Relaxed crystal structures

BaNiN (P42/mmc), relaxed in r2SCAN+rVV10:
{"group": "P4_2/mmc", "cell": {"a": 3.598, "c": 8.488}, "sites": [["Ba", "2e", 0, 0, 0.25], ["Ni", "2b", 0.5, 0.5, 0], ["N", "2c", 0, 0.5, 0]]}

MgNiN (P-6m2), relaxed in r2SCAN+rVV10:
{"group": "P-6m2", "cell": {"a": 3.627, "c": 3.551}, "sites": [["Mg", "1a", 0, 0, 0], ["Ni", "1d", "1/3", "2/3", 0.5], ["N", "1c", "1/3", "2/3", 0]]}

CrNbN (P4/nmm), relaxed in r2SCAN+rVV10:
{"group": "P4/nmm", "origin": 2, "cell": {"a": 3.02, "c": 7.38}, "sites": [["Nb", "2c", 0.25, 0.25, 0.8252], ["Cr", "2c", 0.25, 0.25, 0.411], ["N", "2c", 0.25, 0.25, 0.1363]]}

NbN (Fm-3m), relaxed in r2SCAN+rVV10:
{"group": "Fm-3m", "cell": {"a": 4.403}, "sites": [["Nb", "4a", 0, 0, 0], ["N", "4b", 0.5, 0.5, 0.5]]}

MgBeN (R-3m), relaxed in r2SCAN+rVV10:
{"group": "R-3m", "cell": {"a": 2.967, "c": 22.835}, "sites": [["Mg", "6c", 0, 0, 0.1116], ["Be", "6c", 0, 0, 0.3621], ["N", "6c", 0, 0, 0.2843]]}

ZnBN (R-3m), relaxed in r2SCAN+rVV10:
{"group": "R-3m", "cell": {"a": 2.504, "c": 39.181}, "sites": [["Zn", "6c", 0, 0, 0.1335], ["B", "6c", 0, 0, 0.3751], ["N", "6c", 0, 0, 0.2916]]}

HgBN (Pma2), relaxed in r2SCAN+rVV10:
{"group": "Pma2", "cell": {"a": 4.992, "b": 9.111, "c": 4.324}, "sites": [["B", "2a", 0, 0, 0], ["N", "2a", 0, 0, 0.3332], ["B", "2c", 0.25, 0.0001, 0.4999], ["N", "2c", 0.25, -0.0003, 0.8333], ["Hg", "2c", 0.25, 0.3641, 0.5952], ["Hg", "2c", 0.25, 0.6361, 0.096]]}

ZnBN (P-3m1), relaxed in r2SCAN+rVV10:
{"group": "P-3m1", "cell": {"a": 2.513, "c": 23.907}, "sites": [["Zn", "2d", "1/3", "2/3", 0.3452], ["Zn", "2d", "1/3", "2/3", 0.5507], ["B", "2d", "1/3", "2/3", 0.0685], ["B", "2d", "1/3", "2/3", 0.7953], ["N", "2d", "1/3", "2/3", 0.2045], ["N", "2d", "1/3", "2/3", 0.9315]]}

ZnBN (P-3m1), relaxed in r2SCAN:
{"group": "P-3m1", "cell": {"a": 2.516, "c": 24.867}, "sites": [["Zn", "2d", "1/3", "2/3", 0.3501], ["Zn", "2d", "1/3", "2/3", 0.5492], ["B", "2d", "1/3", "2/3", 0.0692], ["B", "2d", "1/3", "2/3", 0.7922], ["N", "2d", "1/3", "2/3", 0.2078], ["N", "2d", "1/3", "2/3", 0.9308]]}

ZnBN (R-3m), relaxed in r2SCAN+rVV10:
{"group": "R-3m", "cell": {"a": 2.512, "c": 71.802}, "sites": [["Zn", "6c", 0, 0, 0.4479], ["Zn", "6c", 0, 0, 0.1495], ["B", "6c", 0, 0, 0.2651], ["B", "6c", 0, 0, 0.356], ["N", "6c", 0, 0, 0.4015], ["N", "6c", 0, 0, 0.3106]]}

ZnBN (R-3m), relaxed in r2SCAN+rVV10:
{"group": "R-3m", "cell": {"a": 2.504, "c": 76.473}, "sites": [["Zn", "6c", 0, 0, 0.4408], ["Zn", "6c", 0, 0, 0.4804], ["B", "6c", 0, 0, 0.2693], ["B", "6c", 0, 0, 0.3547], ["N", "6c", 0, 0, 0.3974], ["N", "6c", 0, 0, 0.312]]}

NaBN (Pma2), relaxed in r2SCAN+rVV10:
{"group": "Pma2", "cell": {"a": 5.009, "b": 11.264, "c": 4.323}, "sites": [["B", "2a", 0, 0, 0], ["N", "2a", 0, 0, 0.333], ["B", "2c", 0.25, 0.0008, 0.4989], ["N", "2c", 0.25, 0.0034, 0.833], ["Na", "2c", 0.25, 0.2971, 0.8371], ["Na", "2c", 0.25, 0.5978, 0.3369]]}

ZnBN (P-6m2), relaxed in r2SCAN+rVV10:
{"group": "P-6m2", "cell": {"a": 2.504, "c": 6.545}, "sites": [["B", "1a", 0, 0, 0], ["Zn", "1d", "1/3", "2/3", 0.5], ["N", "1c", "1/3", "2/3", 0]]}
